Relaxed point defects in NdPt3Be2 (Cmmm)

Each is one defect in a periodic cell, named by the atoms that it adds and removes. Nearby atoms may have rearranged, and its site needn't be the most stable one. Unless it was free, the lattice is the bulk crystal's, which may come from another functional.

One Pt vacancy (Be16Nd8Pt23), relaxed in r2SCAN:
47
Lattice="-10.038 0 0 -7.5285 4.928 -7.7597 -15.057 0 -15.5194" pbc="T T T"
Pt -20.075 2.998 -19.578
Pt -25.079 2.983 -19.38
Be -26.35 2.464 -17.459
Be -21.331 2.464 -17.459
Be -18.842 2.593 -17.527
Be -23.819 2.335 -17.392
Pt -20.082 3.008 -15.585
Nd -15.082 0 -15.481
Pt -17.583 1.945 -15.539
Pt -25.104 2.992 -15.53
Pt -22.586 1.93 -15.341
Pt -17.567 0 -13.58
Be -18.789 2.443 -13.582
Be -16.344 2.443 -13.577
Be -21.256 2.693 -13.589
Be -13.877 2.693 -13.57
Pt -12.547 1.93 -11.818
Nd -20.051 0 -11.678
Nd -15.073 0 -11.62
Pt -17.55 1.945 -11.62
Pt -20.067 2.992 -11.629
Pt -15.051 3.008 -11.574
Pt -12.504 0 -9.817
Be -11.314 2.335 -9.767
Pt -17.613 0 -9.707
Be -18.821 2.464 -9.7
Be -13.802 2.464 -9.7
Be -16.291 2.593 -9.632
Nd -15.074 0 -7.811
Nd -10.036 0 -7.781
Pt -17.575 1.936 -7.77
Pt -12.553 1.92 -7.825
Pt -10.054 2.983 -7.779
Pt -15.058 2.998 -7.581
Pt -12.582 0 -5.843
Pt -7.494 0 -5.796
Be -13.727 2.235 -5.83
Be -6.349 2.235 -5.81
Be -11.261 2.485 -5.822
Be -8.815 2.485 -5.818
Nd -10.04 0 -3.858
Pt -12.539 1.936 -3.87
Nd -5.003 0 -3.829
Pt -7.523 1.92 -3.814
Pt -2.463 0 -1.932
Pt -7.572 0 -1.823
Nd -5.003 0 -0.02
